Relaxed structures: Pnma LaYO3(001) on I-42d CuInSe2(110)

2 cells of LaYO3(001) on 2 of CuInSe2(110), with [010] along [1-10]; the film is strained by −3.6% and −4.4% in the plane and +3.5% along its normal. The learned potential PET-MAD placed the film on the substrate, for up to three pairs of terminations. DFT then relaxed up to 6 Å on each side of the interface, with the rest of the substrate held and the rest of the film rigid, and the same atoms of each slab alone.

The interface (22 Cu, 22 In, 28 La, 84 O, 44 Se and 28 Y atoms), relaxed in r2SCAN+rVV10:
228
Lattice="4.7131 6.689 0 -9.4933 6.689 0 0 0 56" pbc="T T F"
Se -6.941 7.616 6.751
Se 0.162 7.616 6.751
Se -2.388 4.078 6.918
Se -4.778 10.767 6.918
In -9.012 6.515 7.622
In -1.908 6.515 7.622
Cu -6.826 9.763 7.639
Cu 0.277 9.763 7.639
Cu -6.184 6.815 8.86
Cu 0.919 6.815 8.86
Se -5.91 4.343 8.963
Se 1.193 4.343 8.963
In -1.187 3.265 9.065
In -3.577 9.954 9.065
Se -3.761 7.378 9.195
Se 3.342 7.378 9.195
Se -7.209 7.451 10.964
Se -0.106 7.451 10.964
In -4.744 3.377 11.087
In 2.359 3.377 11.087
Cu -2.399 6.683 11.071
Cu 4.705 6.683 11.071
Se -2.302 4.273 11.221
Se -4.692 10.962 11.221
Se -1.115 0.937 13.012
Se -3.506 7.626 13.012
Cu -1.195 3.345 13.136
In -5.942 6.689 13.136
In 1.161 6.689 13.136
Cu -3.585 10.034 13.136
Se 1.099 4.08 13.259
Se -1.291 10.769 13.259
Se -2.453 4.08 15.058
Se -4.843 10.769 15.058
In 0 0 15.181
Cu -4.747 3.344 15.181
Cu 2.357 3.344 15.181
In -2.39 6.689 15.181
Se -7.057 7.626 15.305
Se 0.046 7.626 15.305
Se -5.862 4.282 17.103
Se 1.241 4.282 17.103
In -1.195 3.345 17.227
Cu -5.942 6.689 17.227
Cu 1.161 6.689 17.227
In -3.585 10.034 17.227
Se -3.648 7.424 17.35
Se 3.455 7.424 17.35
Se -7.199 7.424 19.149
Se -0.096 7.424 19.149
Cu 0 0 19.273
In -4.747 3.344 19.273
In 2.357 3.344 19.273
Cu -2.39 6.689 19.273
Se -2.31 4.282 19.396
Se -4.701 10.971 19.396
Se -1.115 0.937 21.195
Se -3.506 7.626 21.195
Cu -1.195 3.345 21.318
In -5.942 6.689 21.318
In 1.161 6.689 21.318
Cu -3.585 10.034 21.318
Se 1.099 4.08 21.442
Se -1.291 10.769 21.442
Se -2.447 4.09 23.219
Se -4.851 10.781 23.221
Cu -4.726 3.35 23.337
Cu -7.113 9.967 23.314
In -9.475 6.709 23.37
In -2.383 6.697 23.367
Se -7.02 7.588 23.531
Se 0.052 7.644 23.494
Se -5.839 4.343 25.238
Se 1.226 4.322 25.159
In -3.528 10.027 25.328
In -1.203 3.359 25.386
Cu 1.159 6.717 25.425
Se -3.639 7.431 25.545
Se 3.461 7.441 25.529
Cu -5.978 6.756 25.589
In -0.109 9.76 27.226
In -7.021 10.123 27.206
Cu -2.306 6.876 27.431
Cu -0.019 0.085 27.452
Se -2.402 4.277 27.513
Se 0.096 7.224 27.511
Se -7.151 7.522 27.535
Se -4.561 10.98 27.515
O 1.75 4.118 29.03
O -0.901 10.409 29.035
O 3.791 7.135 29.195
O -3.016 7.543 29.173
La -5.03 6.213 29.626
La -0.394 2.803 29.688
La 1.838 6.311 30.16
La -2.958 9.666 30.168
Y -8.718 6.292 30.39
Y -1.631 6.262 30.382
Y -4.013 2.939 30.483
O -3.354 4.975 30.469
Y -6.435 9.57 30.459
O -8.196 8.365 30.612
O -4.877 11.034 30.864
O -0.083 7.67 30.96
O -0.21 4.696 31.121
O -6.776 5.438 31.089
O -5.016 8.047 31.143
O -2.084 2.167 31.195
O 2.215 6.044 32.376
O -2.297 6.543 32.429
O -2.552 9.411 32.376
O -4.475 3.454 32.491
O -9.229 6.741 32.454
O -7.008 9.879 32.487
Y -1.526 1.165 33.205
La -2.507 4.404 33.24
Y -6.271 4.529 33.195
Y 0.845 4.513 33.191
La -7.314 7.724 33.249
Y -3.918 7.862 33.198
La -0.579 8 33.42
La -5.304 11.347 33.408
O -0.564 2.999 33.928
O -5.339 6.37 33.932
O -0.245 5.908 34.507
O 1.492 8.368 34.524
O -4.941 9.28 34.542
O -3.242 11.749 34.514
O 2.082 4.328 35.085
O 3.78 6.81 35.121
O -2.665 7.672 35.085
O -0.966 10.154 35.121
O -2.99 4.709 35.484
O -7.737 8.054 35.484
La 1.81 6.333 36.235
La -2.937 9.678 36.235
La -0.139 2.693 36.341
Y -3.895 2.843 36.284
La -4.886 6.038 36.341
Y -8.642 6.187 36.284
Y -1.538 6.189 36.283
Y -6.285 9.533 36.283
O -0.085 7.668 37.086
O -4.832 11.012 37.086
O -2.111 2.234 37.458
O -0.402 4.709 37.48
O -6.858 5.579 37.458
O -5.148 8.054 37.48
O 0.259 0.563 38.147
O 1.969 3.038 38.123
O -4.488 3.908 38.147
O -2.778 6.383 38.123
O 2.286 5.997 38.52
O -2.461 9.341 38.52
Y -1.524 1.173 39.323
La -2.516 4.371 39.267
Y -6.27 4.517 39.323
Y 0.833 4.517 39.322
La -7.263 7.716 39.267
Y -3.913 7.861 39.322
La -0.568 8.005 39.37
La -5.314 11.35 39.37
O -0.618 3.038 40.124
O -5.365 6.383 40.124
O -0.303 5.996 40.515
O 1.403 8.476 40.487
O -5.049 9.341 40.515
O -3.344 11.82 40.487
O 2.082 4.328 41.156
O 3.78 6.81 41.193
O -2.665 7.672 41.156
O -0.966 10.154 41.193
O -2.99 4.709 41.555
O -7.737 8.054 41.555
La 1.81 6.333 42.306
La -2.937 9.678 42.306
La -0.139 2.693 42.412
Y -3.895 2.843 42.355
La -4.886 6.038 42.412
Y -8.642 6.187 42.355
Y -1.538 6.189 42.354
Y -6.285 9.533 42.354
O -0.085 7.668 43.157
O -4.832 11.012 43.157
O -2.111 2.234 43.529
O -6.858 5.579 43.529
O -0.402 4.709 43.551
O -5.148 8.054 43.551
O 0.259 0.563 44.218
O 1.969 3.038 44.194
O -4.488 3.908 44.218
O -2.778 6.383 44.194
O 2.295 5.993 44.561
O -2.451 9.338 44.561
Y -1.547 1.139 45.399
La -2.581 4.341 45.359
Y -6.293 4.484 45.399
Y 0.87 4.531 45.413
La -7.328 7.686 45.359
Y -3.877 7.876 45.413
La -0.546 8.006 45.45
La -5.293 11.35 45.45
O -0.625 3.072 46.194
O -5.372 6.416 46.194
O 1.451 8.803 46.375
O -3.296 12.148 46.375
O 0.081 6.125 46.772
O -4.666 9.47 46.772
O 2.28 4.024 47.044
O -2.466 7.368 47.044
O 3.877 6.669 47.128
O -0.87 10.014 47.128
O -2.967 4.627 48.273
O -7.714 7.972 48.273
La -0.222 2.621 48.437
La -4.969 5.966 48.437
Y 0.904 9.273 48.41
Y -3.842 12.617 48.41
Y -1.263 6.087 48.459
Y -6.01 9.431 48.459
La 2.152 5.934 48.608
La -2.595 9.279 48.608
O -2.085 1.541 49.215
O -6.831 4.886 49.215
O 0.211 4.665 49.291
O -4.535 8.01 49.291
O -0.743 8.053 49.282
O -5.49 11.397 49.282

The strained slab of Pnma LaYO3(001) alone (28 La, 84 O and 28 Y atoms), relaxed in r2SCAN+rVV10:
140
Lattice="4.7131 6.689 0 -9.4933 6.689 0 0 0 33.6" pbc="T T F"
O 1.459 4.404 6.834
O -3.289 7.752 6.835
O -0.934 0.854 6.908
O -5.677 4.199 6.906
O -2.322 4.37 6.859
O -7.071 7.713 6.859
La -0.466 3.134 7.549
La -5.214 6.478 7.549
Y -1.807 6.334 7.647
Y -6.553 9.677 7.647
Y -3.965 3.134 7.693
Y -8.714 6.478 7.693
La 1.907 6.458 7.683
La -2.837 9.805 7.683
O -0.11 7.792 7.84
O -4.856 11.135 7.841
O -2.223 2.376 9.004
O -6.971 5.716 9.002
O -0.617 5.097 9.114
O -5.367 8.438 9.116
O 1.564 2.942 9.322
O -3.181 6.287 9.323
O -4.531 3.594 9.726
O -9.277 6.938 9.727
O 2.295 5.983 9.916
O -2.453 9.328 9.917
Y -1.486 1.208 10.735
La -2.538 4.399 10.662
Y 0.814 4.53 10.722
Y -6.233 4.552 10.735
La -7.286 7.743 10.662
Y -3.933 7.874 10.722
La -0.466 8.021 10.725
La -5.212 11.365 10.726
O -0.617 3.058 11.545
O -5.363 6.402 11.545
O 1.414 8.425 11.921
O -3.332 11.77 11.921
O -0.246 6.047 11.951
O -4.992 9.392 11.951
O 2.097 4.331 12.559
O 3.796 6.813 12.596
O -2.65 7.676 12.559
O -0.951 10.158 12.596
O -2.975 4.713 12.958
O -7.722 8.057 12.958
La 1.825 6.337 13.71
La -2.922 9.681 13.71
La -0.124 2.697 13.816
Y -3.88 2.846 13.759
La -4.871 6.041 13.816
Y -8.626 6.191 13.759
Y -1.523 6.192 13.758
Y -6.269 9.537 13.758
O -0.07 7.671 14.56
O -4.817 11.015 14.56
O -2.096 2.238 14.932
O -6.842 5.582 14.932
O -0.386 4.713 14.954
O -5.133 8.057 14.954
O 0.274 0.567 15.621
O 1.984 3.042 15.597
O -4.473 3.911 15.621
O -2.762 6.386 15.597
O 2.301 6 15.995
O -2.445 9.345 15.995
La -2.501 4.375 16.742
La -7.248 7.719 16.742
Y -1.508 1.176 16.797
Y -6.255 4.521 16.797
Y 0.848 4.52 16.797
Y -3.898 7.865 16.797
La -0.553 8.009 16.844
La -5.299 11.354 16.844
O -0.603 3.042 17.599
O -5.349 6.386 17.599
O -0.287 6 17.989
O 1.418 8.479 17.961
O -5.034 9.344 17.989
O -3.328 11.824 17.961
O 2.097 4.331 18.63
O -2.65 7.676 18.63
O 3.796 6.813 18.667
O -0.951 10.158 18.667
O -2.975 4.713 19.029
O -7.722 8.057 19.029
Y -3.88 2.846 19.83
Y -8.626 6.191 19.83
Y -1.523 6.192 19.829
La 1.825 6.337 19.78
Y -6.269 9.537 19.829
La -2.922 9.681 19.78
La -0.124 2.697 19.887
La -4.871 6.041 19.887
O -0.07 7.671 20.631
O -4.817 11.015 20.631
O -2.096 2.238 21.003
O -0.386 4.713 21.025
O -6.842 5.582 21.003
O -5.133 8.057 21.025
O 0.274 0.567 21.692
O 1.984 3.042 21.668
O -4.473 3.911 21.692
O -2.762 6.386 21.668
O 2.311 5.997 22.036
O -2.436 9.341 22.036
La -2.566 4.345 22.834
La -7.313 7.689 22.834
Y -1.532 1.143 22.874
Y -6.278 4.487 22.874
Y 0.885 4.535 22.887
Y -3.862 7.879 22.887
La -0.531 8.009 22.925
La -5.277 11.354 22.925
O -0.61 3.075 23.668
O -5.357 6.42 23.668
O 1.466 8.807 23.85
O -3.28 12.151 23.85
O 0.096 6.129 24.247
O -4.65 9.473 24.247
O 2.295 4.027 24.518
O -2.451 7.372 24.518
O 3.892 6.673 24.602
O -0.855 10.017 24.602
O -2.952 4.631 25.747
O -7.698 7.975 25.747
La -0.207 2.625 25.911
La -4.954 5.969 25.911
Y -1.248 6.09 25.934
Y 0.919 9.277 25.884
Y -5.995 9.435 25.934
Y -3.827 12.621 25.884
La 2.167 5.938 26.082
La -2.579 9.283 26.082
O -2.07 1.545 26.689
O -6.816 4.889 26.689
O 0.227 4.669 26.765
O -4.52 8.014 26.765
O -0.728 8.056 26.756
O -5.475 11.401 26.756
